Relaxed structures from a DFT study of interstitial C at the Σ5 (310)[001] symmetric tilt grain boundary in θ-CuAl2

They can include metastable forms and reference structures, such as a clean host or a free molecule. Learned potentials proposed many of the starting structures, and made any amorphous part.

A periodic cell (Al112CCu56), relaxed in r2SCAN with the first 28 atoms held:
169
Lattice="9.5995 0 0 -2.3999 9.4891 0 0 0 26.7024" pbc="T T T"
Cu 1.197 1.057 0
Cu 3.603 1.057 0
Cu 5.996 1.057 0
Cu 8.403 1.057 0
Al 0 3.394 0
Al 4.8 3.394 0
Al 2.4 5.23 0
Al 7.2 5.23 0
Al 0 6.384 0
Al 4.8 6.384 0
Al 2.4 8.301 0
Al 7.2 8.301 0
Al 0 8.804 1.514
Al 4.8 8.804 1.514
Al 2.4 2.554 1.641
Al 7.2 2.554 1.641
Cu -1.173 4.744 1.987
Cu 1.174 4.744 1.987
Cu 3.627 4.744 1.987
Cu 5.973 4.744 1.987
Cu -1.173 4.744 24.716
Cu 1.174 4.744 24.716
Cu 3.627 4.744 24.716
Cu 5.973 4.744 24.716
Al 2.4 2.554 25.062
Al 7.2 2.554 25.062
Al 0 8.804 25.188
Al 4.8 8.804 25.188
Al 0.001 0.729 2.247
Al 4.797 0.73 2.243
Al 2.398 6.945 2.274
Al 7.198 6.947 2.273
Al -0.007 3.115 3.516
Al 4.794 3.116 3.512
Al -0.003 6.299 3.618
Al 4.8 6.303 3.613
Cu -1.203 8.56 3.792
Cu 1.186 8.563 3.777
Cu 3.601 8.56 3.783
Cu 5.992 8.562 3.794
Al 2.387 1.307 4.067
Al 7.2 1.309 4.07
Al 2.387 4.498 4.211
Al 7.196 4.501 4.213
Al 4.785 0.614 5.421
Al 2.372 6.94 5.359
Al 7.18 6.93 5.388
Al -0.012 0.594 5.466
Cu 1.183 2.833 5.74
Cu 3.578 2.834 5.719
Cu 5.993 2.828 5.723
Cu 8.388 2.835 5.738
Al -0.014 5.085 6.009
Al 4.794 5.066 5.993
Al -0.018 8.28 6.044
Al 4.78 8.289 6.049
Al 2.372 1.205 7.292
Al 7.176 1.198 7.295
Al 2.385 4.412 7.342
Al 7.182 4.416 7.333
Cu 3.574 6.643 7.562
Cu -1.222 6.66 7.618
Cu 1.178 6.668 7.624
Cu 5.971 6.654 7.629
Al 2.333 8.931 7.807
Al 4.771 2.538 7.936
Al 7.203 8.9 7.887
Al -0.026 2.554 7.979
Al 4.802 4.935 9.099
Al -0.056 4.99 9.148
Al 4.826 8.231 9.179
Al -0.041 8.181 9.289
Cu 3.565 0.929 9.545
Cu 5.976 0.973 9.533
Cu 1.175 0.936 9.568
Cu 8.366 0.932 9.578
Al 2.371 3.187 9.731
Al 7.186 3.199 9.736
Al 2.314 6.304 9.801
Al 7.186 6.372 9.848
C 3.596 7.583 10.557
Al -0.028 2.542 11.09
Al 4.774 2.52 11.093
Al 7.193 8.767 11.126
Al 2.258 8.865 11.152
Cu 1.195 4.748 11.388
Cu 3.543 4.7 11.363
Cu 6.001 4.721 11.358
Cu 8.347 4.741 11.399
Al -0.049 6.936 11.733
Al 4.91 6.889 11.811
Al 2.348 0.736 11.865
Al 7.203 0.767 11.876
Al -0.017 1.204 13.392
Al 4.779 1.178 13.378
Al 2.41 3.101 13.442
Al 7.149 3.136 13.401
Al -0.019 4.212 13.377
Al 4.768 4.335 13.363
Al 2.344 6.076 13.395
Al 7.212 6.098 13.397
Cu -1.224 8.442 13.381
Cu 1.179 8.421 13.372
Cu 3.575 8.437 13.388
Cu 5.981 8.465 13.366
Al 2.384 0.676 14.892
Al 7.183 0.694 14.89
Al -0.023 6.933 15.019
Al 4.782 6.919 14.978
Cu 1.201 4.739 15.361
Cu 3.548 4.729 15.372
Cu 6.002 4.738 15.358
Cu 8.35 4.739 15.361
Al 4.772 2.536 15.636
Al 2.365 8.754 15.625
Al 7.174 8.757 15.616
Al -0.02 2.542 15.665
Al 2.373 6.363 16.887
Al 7.179 6.365 16.885
Al 2.375 3.174 16.994
Al 7.17 3.176 16.985
Cu 1.184 0.917 17.162
Cu 3.576 0.921 17.167
Cu 5.984 0.915 17.153
Cu 8.374 0.917 17.164
Al 4.784 8.169 17.429
Al -0.016 8.178 17.455
Al -0.023 4.984 17.589
Al 4.778 4.978 17.588
Al -0.013 2.547 18.745
Al 4.791 2.545 18.747
Al 2.385 8.884 18.828
Al 7.179 8.884 18.832
Cu 1.182 6.649 19.105
Cu 5.981 6.648 19.094
Cu -1.216 6.652 19.098
Cu 3.586 6.653 19.093
Al 2.39 1.191 19.421
Al 7.186 1.192 19.421
Al 2.389 4.409 19.371
Al 7.19 4.403 19.363
Al -0.012 5.071 20.71
Al 4.788 5.071 20.708
Al -0.009 8.283 20.659
Al 4.791 8.281 20.656
Cu 1.197 2.827 20.979
Cu 3.593 2.825 20.978
Cu 5.997 2.828 20.978
Cu 8.395 2.823 20.978
Al 0.001 0.59 21.249
Al 4.8 0.592 21.244
Al 2.391 6.932 21.331
Al 7.189 6.931 21.331
Al 2.401 4.496 22.491
Al 7.2 4.495 22.49
Al 2.398 1.301 22.631
Al 7.198 1.301 22.63
Cu -1.195 8.558 22.917
Cu 1.197 8.56 22.919
Cu 3.605 8.558 22.916
Cu 5.995 8.558 22.919
Al 0.002 6.301 23.086
Al 4.801 6.299 23.085
Al -0.003 3.113 23.192
Al 4.799 3.114 23.19
Al 2.4 6.945 24.432
Al 7.202 6.944 24.431
Al 0.001 0.724 24.458
Al 4.804 0.722 24.458

A slab (Al112CCu56), relaxed in r2SCAN with the first 28 atoms held:
169
Lattice="9.5995 0 0 -2.3999 9.4891 0 0 0 38.23" pbc="T T F"
Cu -1.171 4.779 16.171
Cu 1.175 4.779 16.171
Cu 3.628 4.779 16.171
Cu 5.974 4.779 16.171
Al 2.402 2.585 16.505
Al 7.201 2.585 16.505
Al 0.002 8.845 16.641
Al 4.801 8.845 16.641
Al 0.002 6.408 18.136
Al 4.801 6.408 18.136
Cu 1.198 1.093 18.152
Cu 3.605 1.093 18.152
Cu 5.998 1.093 18.152
Cu 8.405 1.093 18.152
Al 0.002 3.423 18.158
Al 4.801 3.423 18.158
Al 2.402 5.254 18.166
Al 7.201 5.254 18.166
Al 2.402 8.339 18.163
Al 7.201 8.339 18.163
Al 0.002 8.835 19.67
Al 4.801 8.835 19.67
Al 2.402 2.576 19.808
Al 7.201 2.576 19.808
Cu -1.171 4.767 20.154
Cu 1.176 4.767 20.154
Cu 3.628 4.767 20.154
Cu 5.975 4.767 20.154
Al 2.415 0.14 6.517
Al 7.215 0.142 6.515
Al 0.011 6.916 6.592
Al 4.811 6.918 6.589
Cu -1.176 4.748 6.794
Cu 1.204 4.75 6.792
Cu 3.624 4.75 6.793
Cu 6.004 4.75 6.792
Al 2.417 8.763 7.137
Al 7.214 8.763 7.138
Al 0.013 2.617 7.185
Al 4.813 2.618 7.185
Al 2.412 3.214 8.349
Al 7.211 3.214 8.35
Al 2.416 6.344 8.288
Al 7.216 6.344 8.288
Cu 1.217 0.978 8.627
Cu 3.607 0.978 8.627
Cu 6.017 0.978 8.627
Cu 8.407 0.978 8.628
Al 0.019 5.065 9.024
Al 4.818 5.065 9.023
Al 0.014 8.248 8.976
Al 4.814 8.247 8.975
Al 0.006 2.602 10.167
Al 4.806 2.602 10.167
Al 2.414 8.931 10.275
Al 7.213 8.93 10.276
Cu -1.187 6.697 10.547
Cu 1.22 6.698 10.548
Cu 3.613 6.697 10.547
Cu 6.019 6.698 10.548
Al 2.414 4.451 10.759
Al 7.214 4.451 10.759
Al 2.409 1.225 10.88
Al 7.209 1.225 10.88
Al 0.01 5.128 12.143
Al 4.81 5.127 12.143
Al 0.009 8.324 12.115
Al 4.81 8.324 12.114
Cu 1.208 2.885 12.399
Cu 3.604 2.885 12.404
Cu 6.007 2.885 12.399
Cu 8.404 2.886 12.404
Al 0.005 0.638 12.689
Al 4.804 0.638 12.689
Al 2.414 6.974 12.778
Al 7.213 6.974 12.778
Al 2.4 4.54 13.942
Al 7.2 4.539 13.943
Al 2.403 1.35 14.066
Al 7.203 1.351 14.064
Cu -1.193 8.602 14.369
Cu 1.201 8.6 14.369
Cu 3.607 8.602 14.368
Cu 6.001 8.6 14.368
Al 0.003 6.339 14.54
Al 4.802 6.338 14.539
Al 0.004 3.155 14.627
Al 4.803 3.155 14.627
Al 0 0.771 15.908
Al 4.799 0.77 15.909
Al 2.403 6.984 15.893
Al 7.202 6.985 15.892
Al -0.001 0.751 20.406
Al 4.799 0.751 20.405
Al 2.404 6.973 20.438
Al 7.198 6.971 20.434
Al 0.002 3.141 21.681
Al 4.81 3.139 21.682
Al 0 6.32 21.788
Al 4.801 6.323 21.792
Cu -1.196 8.579 21.95
Cu 1.197 8.583 21.949
Cu 3.604 8.59 21.959
Cu 5.995 8.582 21.951
Al 2.4 1.324 22.246
Al 7.198 1.33 22.249
Al 2.4 4.527 22.375
Al 7.202 4.53 22.392
Al 2.413 6.957 23.547
Al -0.002 0.612 23.627
Al 4.797 0.617 23.642
Al 7.202 6.961 23.567
Cu 1.202 2.856 23.894
Cu 3.603 2.865 23.881
Cu 6.005 2.857 23.922
Cu 8.399 2.851 23.901
Al -0.001 5.103 24.169
Al 4.82 5.114 24.181
Al 0.006 8.299 24.206
Al 4.811 8.308 24.219
Al 2.404 1.214 25.42
Al 7.199 1.205 25.482
Al 2.409 4.444 25.489
Al 7.219 4.425 25.55
Cu -1.182 6.681 25.812
Cu 1.214 6.677 25.769
Cu 3.618 6.681 25.795
Cu 6.018 6.685 25.825
Al -0.013 2.579 26.133
Al 4.804 2.587 26.139
Al 2.423 8.912 26.076
Al 7.18 8.922 26.051
Al 0.018 5.014 27.314
Al 4.84 5.015 27.326
Al 0.022 8.24 27.412
Al 4.802 8.209 27.493
Cu 1.193 0.962 27.64
Cu 3.598 0.974 27.656
Cu 8.387 0.955 27.741
Cu 6.008 0.975 27.785
Al 2.4 3.207 27.865
Al 7.192 3.198 27.971
Al 2.419 6.373 28.018
Al 7.205 6.365 28.061
Al 2.344 8.783 29.203
Al -0.013 2.538 29.281
Al 7.233 8.833 29.259
Al 4.714 2.38 29.412
Cu 1.235 4.729 29.52
Cu 3.618 4.723 29.467
Cu -1.177 4.752 29.539
Cu 5.987 4.642 29.65
Al 0.111 7.002 29.783
Al 2.344 0.822 29.855
Al 4.774 6.889 29.91
Al 7.132 0.62 30.112
Al 7.277 6.399 31.036
C 3.566 1.984 31.11
Al 1.906 3.097 31.306
Al 7.372 3.272 31.303
Cu 3.386 8.252 31.416
Cu 6.001 8.445 31.424
Cu -1.045 8.592 31.444
Al 2.75 5.745 31.585
Al -0.138 1.176 31.657
Al 4.611 3.694 31.712
Al 0.035 5.043 31.82
Al 3.861 0.204 31.921
Cu 1.04 7.353 32.076

A slab (Al112CCu56), relaxed in r2SCAN with the first 28 atoms held:
169
Lattice="9.5995 0 0 -2.3999 9.4891 0 0 0 38.23" pbc="T T F"
Cu -1.171 4.779 16.171
Cu 1.175 4.779 16.171
Cu 3.628 4.779 16.171
Cu 5.974 4.779 16.171
Al 2.402 2.585 16.505
Al 7.201 2.585 16.505
Al 0.002 8.845 16.641
Al 4.801 8.845 16.641
Al 0.002 6.408 18.136
Al 4.801 6.408 18.136
Cu 1.198 1.093 18.152
Cu 3.605 1.093 18.152
Cu 5.998 1.093 18.152
Cu 8.405 1.093 18.152
Al 0.002 3.423 18.158
Al 4.801 3.423 18.158
Al 2.402 5.254 18.166
Al 7.201 5.254 18.166
Al 2.402 8.339 18.163
Al 7.201 8.339 18.163
Al 0.002 8.835 19.67
Al 4.801 8.835 19.67
Al 2.402 2.576 19.808
Al 7.201 2.576 19.808
Cu -1.171 4.767 20.154
Cu 1.176 4.767 20.154
Cu 3.628 4.767 20.154
Cu 5.975 4.767 20.154
Al 2.417 0.141 6.516
Al 7.217 0.143 6.514
Al 0.017 6.918 6.59
Al 4.817 6.92 6.588
Cu -1.173 4.752 6.794
Cu 1.208 4.751 6.792
Cu 3.627 4.752 6.795
Cu 6.007 4.752 6.792
Al 2.418 8.765 7.136
Al 7.216 8.766 7.136
Al 0.015 2.62 7.186
Al 4.816 2.62 7.185
Al 2.414 3.215 8.35
Al 7.214 3.215 8.35
Al 2.418 6.347 8.288
Al 7.218 6.347 8.287
Cu 1.219 0.98 8.626
Cu 3.609 0.98 8.626
Cu 6.019 0.98 8.626
Cu 8.409 0.98 8.627
Al 0.021 5.067 9.024
Al 4.821 5.067 9.024
Al 0.016 8.249 8.975
Al 4.816 8.249 8.974
Al 0.008 2.604 10.166
Al 4.808 2.603 10.166
Al 2.415 8.932 10.274
Al 7.215 8.932 10.274
Cu -1.186 6.699 10.547
Cu 1.221 6.7 10.548
Cu 3.614 6.699 10.547
Cu 6.021 6.7 10.547
Al 2.416 4.453 10.76
Al 7.215 4.453 10.76
Al 2.41 1.226 10.878
Al 7.21 1.226 10.878
Al 0.012 5.129 12.143
Al 4.811 5.128 12.142
Al 0.01 8.326 12.115
Al 4.811 8.326 12.114
Cu 1.208 2.885 12.399
Cu 3.605 2.886 12.404
Cu 6.008 2.885 12.399
Cu 8.405 2.887 12.403
Al 0.006 0.639 12.688
Al 4.805 0.638 12.688
Al 2.415 6.974 12.778
Al 7.214 6.975 12.778
Al 2.4 4.54 13.942
Al 7.2 4.54 13.942
Al 2.404 1.351 14.065
Al 7.204 1.351 14.064
Cu -1.192 8.603 14.368
Cu 1.202 8.6 14.368
Cu 3.608 8.603 14.368
Cu 6.002 8.601 14.368
Al 0.003 6.339 14.54
Al 4.803 6.339 14.539
Al 0.004 3.156 14.627
Al 4.803 3.155 14.627
Al 0.001 0.771 15.908
Al 4.799 0.77 15.908
Al 2.403 6.985 15.892
Al 7.203 6.985 15.892
Al -0.001 0.756 20.406
Al 4.797 0.757 20.402
Al 2.401 6.973 20.438
Al 7.199 6.975 20.434
Al 0 3.145 21.689
Al 4.807 3.139 21.684
Al 0 6.324 21.782
Al 4.799 6.329 21.786
Cu 1.195 8.592 21.946
Cu 5.995 8.591 21.949
Cu -1.197 8.586 21.955
Cu 3.602 8.596 21.95
Al 2.396 1.332 22.247
Al 7.2 1.335 22.256
Al 2.401 4.52 22.378
Al 7.202 4.527 22.387
Al 2.41 6.961 23.529
Al 7.196 6.964 23.55
Al -0.004 0.615 23.64
Al 4.799 0.619 23.644
Cu 1.2 2.853 23.912
Cu 3.601 2.857 23.89
Cu 6.005 2.858 23.918
Cu 8.4 2.86 23.914
Al -0.005 5.106 24.157
Al 4.805 5.11 24.173
Al 0.003 8.324 24.207
Al 4.803 8.324 24.209
Al 2.41 1.226 25.473
Al 7.207 1.212 25.486
Al 2.406 4.448 25.492
Al 7.205 4.434 25.54
Cu 1.202 6.681 25.736
Cu -1.2 6.685 25.785
Cu 3.608 6.696 25.774
Cu 6.005 6.698 25.798
Al 4.805 2.561 26.142
Al 2.426 8.933 26.081
Al 7.191 8.948 26.069
Al -0.002 2.573 26.161
Al -0.004 5.014 27.305
Al 4.801 5.001 27.275
Al 0.015 8.299 27.3
Al 4.811 8.229 27.464
Cu 3.602 0.975 27.745
Cu 1.222 0.983 27.762
Cu 6.016 0.975 27.792
Cu 8.4 0.968 27.752
Al 2.368 3.223 27.878
Al 7.196 3.198 27.967
Al 7.161 6.332 28.024
Al 2.378 6.377 27.966
Al 2.418 8.745 29.207
Al 7.247 8.807 29.227
Al -0.031 2.544 29.341
Al 4.718 2.468 29.38
Cu 3.569 4.771 29.438
Cu 1.196 4.766 29.548
Al -0.039 6.978 29.549
Cu 5.944 4.683 29.569
Cu 8.391 4.736 29.573
Al 4.787 6.915 29.84
Al 7.224 0.683 30.143
Al 2.555 0.629 30.175
C 3.604 2.147 31.12
Al 7.204 3.24 31.212
Al 7.139 6.222 31.151
Al 1.876 3.172 31.311
Cu 1.266 7.991 31.402
Cu -1.129 8.306 31.412
Cu 3.623 8.32 31.434
Cu 6.049 8.398 31.4
Al 2.717 5.925 31.533
Al 0.065 1.026 31.647
Al 4.562 3.908 31.699
Al 0.051 5.55 31.808
Al 4.862 0.846 31.858

A slab (Al112CCu56), relaxed in r2SCAN with the first 28 atoms held:
169
Lattice="9.5995 0 0 -2.3999 9.4891 0 0 0 38.23" pbc="T T F"
Cu -1.171 4.779 16.171
Cu 1.175 4.779 16.171
Cu 3.628 4.779 16.171
Cu 5.974 4.779 16.171
Al 2.402 2.585 16.505
Al 7.201 2.585 16.505
Al 0.002 8.845 16.641
Al 4.801 8.845 16.641
Al 0.002 6.408 18.136
Al 4.801 6.408 18.136
Cu 1.198 1.093 18.152
Cu 3.605 1.093 18.152
Cu 5.998 1.093 18.152
Cu 8.405 1.093 18.152
Al 0.002 3.423 18.158
Al 4.801 3.423 18.158
Al 2.402 5.254 18.166
Al 7.201 5.254 18.166
Al 2.402 8.339 18.163
Al 7.201 8.339 18.163
Al 0.002 8.835 19.67
Al 4.801 8.835 19.67
Al 2.402 2.576 19.808
Al 7.201 2.576 19.808
Cu -1.171 4.767 20.154
Cu 1.176 4.767 20.154
Cu 3.628 4.767 20.154
Cu 5.975 4.767 20.154
Al 2.5 0.96 6.418
Al 4.526 6.792 6.389
Al -0.031 6.833 6.549
Al 7.397 0.247 6.554
Al -0.115 2.335 6.836
Cu 1.087 4.604 6.777
Cu 3.524 4.638 6.768
Cu 5.904 4.617 6.777
Cu 8.322 4.677 6.797
Al -1.979 8.922 6.919
Al 2.373 8.907 6.96
Al 4.75 2.477 7.077
C 5.922 7.947 7.157
Al 2.312 6.378 8.136
Al 7.041 6.455 8.067
Al 2.318 3.159 8.348
Al 7.161 3.151 8.332
Cu 6.014 0.925 8.626
Cu 1.197 0.961 8.71
Cu 3.596 0.951 8.714
Cu 8.424 1.029 8.753
Al 4.842 8.233 8.901
Al 0.006 8.251 8.89
Al 4.76 4.982 8.996
Al -0.081 5.07 8.978
Al 0.029 2.639 10.201
Al 4.814 2.565 10.185
Al 2.406 8.91 10.28
Cu 3.581 6.675 10.441
Al 7.209 8.942 10.363
Cu -1.235 6.708 10.481
Cu 1.189 6.694 10.483
Cu 5.993 6.678 10.476
Al 2.386 4.446 10.747
Al 7.193 4.443 10.741
Al 2.387 1.227 10.933
Al 7.196 1.21 10.921
Al 4.798 5.139 12.115
Al -0.015 5.152 12.107
Al -0.009 8.289 12.105
Al 4.792 8.286 12.095
Cu 1.206 2.916 12.428
Cu 3.603 2.893 12.408
Cu 6.003 2.89 12.416
Cu 8.398 2.901 12.418
Al 4.799 0.638 12.695
Al 0.01 0.666 12.734
Al 2.396 6.963 12.732
Al 7.189 6.966 12.749
Al 2.403 4.556 13.946
Al 7.195 4.552 13.942
Al 7.195 1.345 14.072
Al 2.408 1.35 14.073
Cu -1.193 8.593 14.367
Cu 1.197 8.593 14.367
Cu 3.602 8.587 14.351
Cu 5.997 8.593 14.365
Al 0.007 6.334 14.528
Al 4.802 6.33 14.524
Al 0.006 3.159 14.641
Al 4.799 3.154 14.636
Al -0.003 0.764 15.907
Al 4.799 0.763 15.906
Al 2.403 6.982 15.887
Al 7.199 6.982 15.889
Al 0.001 0.746 20.406
Al 4.801 0.745 20.406
Al 2.402 6.971 20.434
Al 7.201 6.971 20.433
Al 0.006 3.138 21.675
Al 4.807 3.137 21.675
Al 0.002 6.319 21.794
Al 4.802 6.319 21.793
Cu -1.194 8.579 21.956
Cu 1.199 8.578 21.957
Cu 3.607 8.579 21.956
Cu 5.999 8.578 21.957
Al 2.403 1.325 22.242
Al 7.203 1.325 22.244
Al 2.401 4.527 22.38
Al 7.201 4.528 22.381
Al 0.005 0.615 23.631
Al 4.806 0.614 23.631
Al 2.408 6.953 23.566
Al 7.209 6.953 23.567
Cu 1.207 2.857 23.894
Cu 3.604 2.86 23.891
Cu 6.007 2.857 23.894
Cu 8.404 2.86 23.892
Al 0.005 5.106 24.185
Al 4.806 5.106 24.185
Al 0.003 8.296 24.219
Al 4.804 8.296 24.218
Al 2.408 1.216 25.435
Al 7.208 1.216 25.435
Al 2.407 4.421 25.536
Al 7.207 4.422 25.536
Cu -1.19 6.672 25.816
Cu 1.208 6.672 25.812
Cu 3.61 6.672 25.814
Cu 6.007 6.672 25.811
Al 0.007 2.599 26.123
Al 4.807 2.6 26.123
Al 2.409 8.912 26.051
Al 7.209 8.913 26.052
Al 0.01 5.01 27.34
Al 4.81 5.01 27.341
Al 0.011 8.227 27.453
Al 4.812 8.227 27.452
Cu 1.214 0.976 27.675
Cu 3.606 0.975 27.671
Cu 6.014 0.975 27.674
Cu 8.405 0.976 27.671
Al 2.407 3.209 27.945
Al 7.206 3.209 27.945
Al 2.407 6.374 28.05
Al 7.206 6.374 28.049
Al 0.006 2.523 29.25
Al 4.806 2.523 29.249
Al 2.41 8.834 29.193
Al 7.211 8.835 29.192
Cu -1.188 4.745 29.592
Cu 1.202 4.745 29.589
Cu 3.611 4.745 29.591
Cu 6.002 4.745 29.59
Al 2.408 0.628 29.934
Al 7.207 0.629 29.933
Al 0.005 6.98 29.868
Al 4.803 6.98 29.866
Al 2.405 6.383 31.034
Al 7.204 6.386 31.031
Al 2.411 3.048 31.092
Al 7.211 3.048 31.092
Cu -1.205 8.518 31.423
Cu 1.216 8.516 31.422
Cu 3.594 8.518 31.422
Cu 6.015 8.517 31.42
Al 0.002 1.196 31.636
Al 4.799 1.196 31.636
Al 0.013 3.911 31.708
Al 4.812 3.912 31.707

A slab (Al112CCu56), relaxed in r2SCAN with the first 28 atoms held:
169
Lattice="9.5995 0 0 -2.3999 9.4891 0 0 0 38.23" pbc="T T F"
Cu -1.171 4.779 16.171
Cu 1.175 4.779 16.171
Cu 3.628 4.779 16.171
Cu 5.974 4.779 16.171
Al 2.402 2.585 16.505
Al 7.201 2.585 16.505
Al 0.002 8.845 16.641
Al 4.801 8.845 16.641
Al 0.002 6.408 18.136
Al 4.801 6.408 18.136
Cu 1.198 1.093 18.152
Cu 3.605 1.093 18.152
Cu 5.998 1.093 18.152
Cu 8.405 1.093 18.152
Al 0.002 3.423 18.158
Al 4.801 3.423 18.158
Al 2.402 5.254 18.166
Al 7.201 5.254 18.166
Al 2.402 8.339 18.163
Al 7.201 8.339 18.163
Al 0.002 8.835 19.67
Al 4.801 8.835 19.67
Al 2.402 2.576 19.808
Al 7.201 2.576 19.808
Cu -1.171 4.767 20.154
Cu 1.176 4.767 20.154
Cu 3.628 4.767 20.154
Cu 5.975 4.767 20.154
Al 2.408 0.139 6.516
Al 7.208 0.137 6.516
Al 0.005 6.915 6.589
Al 4.806 6.914 6.588
Cu -1.181 4.747 6.792
Cu 1.199 4.748 6.79
Cu 3.618 4.747 6.793
Cu 5.998 4.747 6.789
Al 2.409 8.761 7.138
Al 7.209 8.76 7.139
Al 0.007 2.616 7.185
Al 4.807 2.615 7.184
Al 2.406 3.212 8.348
Al 7.205 3.212 8.348
Al 2.41 6.341 8.288
Al 7.209 6.34 8.287
Cu 1.211 0.976 8.627
Cu 3.601 0.976 8.626
Cu 6.011 0.976 8.627
Cu 8.401 0.976 8.626
Al 0.012 5.064 9.022
Al 4.813 5.064 9.022
Al 0.008 8.245 8.975
Al 4.807 8.244 8.974
Al 0.001 2.601 10.166
Al 4.801 2.601 10.166
Al 2.407 8.929 10.276
Al 7.207 8.929 10.276
Cu -1.193 6.696 10.548
Cu 1.214 6.696 10.547
Cu 3.607 6.696 10.547
Cu 6.014 6.696 10.547
Al 2.409 4.449 10.759
Al 7.209 4.449 10.758
Al 2.404 1.223 10.879
Al 7.204 1.223 10.879
Al 0.005 5.126 12.143
Al 4.805 5.125 12.142
Al 0.006 8.324 12.115
Al 4.806 8.323 12.114
Cu 1.204 2.883 12.4
Cu 3.6 2.884 12.403
Cu 6.004 2.883 12.399
Cu 8.4 2.885 12.402
Al 0.001 0.637 12.689
Al 4.801 0.637 12.689
Al 2.409 6.974 12.778
Al 7.208 6.973 12.778
Al 2.399 4.538 13.942
Al 7.198 4.538 13.942
Al 2.401 1.35 14.066
Al 7.199 1.35 14.066
Cu -1.195 8.602 14.369
Cu 1.199 8.6 14.368
Cu 3.604 8.6 14.37
Cu 5.999 8.6 14.367
Al 0.001 6.338 14.539
Al 4.801 6.338 14.538
Al 0.002 3.155 14.627
Al 4.802 3.155 14.626
Al -0.002 0.77 15.908
Al 4.799 0.772 15.908
Al 2.399 6.984 15.894
Al 7.2 6.985 15.892
Al 0 0.754 20.406
Al 4.801 0.752 20.404
Al 2.402 6.974 20.435
Al 7.197 6.973 20.433
Al 0 3.142 21.684
Al 4.801 3.139 21.68
Al -0.001 6.325 21.782
Al 4.801 6.324 21.79
Cu -1.194 8.584 21.944
Cu 1.2 8.588 21.954
Cu 3.609 8.586 21.952
Cu 6 8.589 21.961
Al 7.207 1.333 22.243
Al 2.403 1.327 22.251
Al 2.399 4.535 22.383
Al 7.203 4.525 22.383
Al 7.201 6.956 23.549
Al 0.008 0.613 23.646
Al 4.813 0.614 23.639
Al 2.407 6.964 23.556
Cu 1.208 2.863 23.89
Cu 3.604 2.864 23.898
Cu 6.007 2.852 23.897
Cu 8.404 2.853 23.913
Al -0.007 5.11 24.172
Al 4.795 5.11 24.176
Al -0.006 8.315 24.202
Al 4.801 8.314 24.221
Al 2.404 1.216 25.441
Al 7.23 1.217 25.488
Al 2.4 4.447 25.511
Al 7.19 4.437 25.518
Cu -1.211 6.691 25.781
Cu 1.191 6.702 25.783
Cu 3.597 6.694 25.817
Cu 5.991 6.678 25.789
Al 0.013 2.58 26.142
Al 4.829 2.579 26.127
Al 2.43 8.932 26.079
Al 7.198 8.929 26.078
Al -0.033 5.024 27.286
Al 4.755 5.014 27.312
Al -0.003 8.278 27.392
Al 4.831 8.204 27.489
Cu 6.051 0.937 27.743
Cu 1.217 1.003 27.708
Cu 3.619 1.007 27.674
Cu 8.44 0.969 27.805
Al 2.342 3.244 27.909
Al 7.234 3.179 27.903
Al 2.375 6.423 28.029
Al 7.162 6.35 28.03
Al 7.29 8.767 29.206
Al 4.821 2.507 29.254
Al 2.385 8.845 29.278
Cu 5.947 4.685 29.482
Cu 8.371 4.705 29.544
Cu 1.13 4.834 29.468
Al 0.053 2.429 29.637
Cu 3.531 4.686 29.593
Al -0.107 7.067 29.768
Al 2.549 0.857 29.936
Al 4.82 6.872 29.887
Al 7.339 0.5 30.091
Al 7.203 3.046 30.976
C 1.29 1.859 31.1
Al 2.327 6.384 31.057
Cu 6.217 8.218 31.425
Al 2.12 3.561 31.456
Al 6.849 5.763 31.521
Cu 3.63 8.395 31.45
Cu 1.085 8.549 31.485
Al 5.017 1.11 31.666
Al 4.758 3.844 31.72
Al -0.078 5.167 31.795
Al 0.907 0.223 31.998
Cu -1.078 7.404 32.057
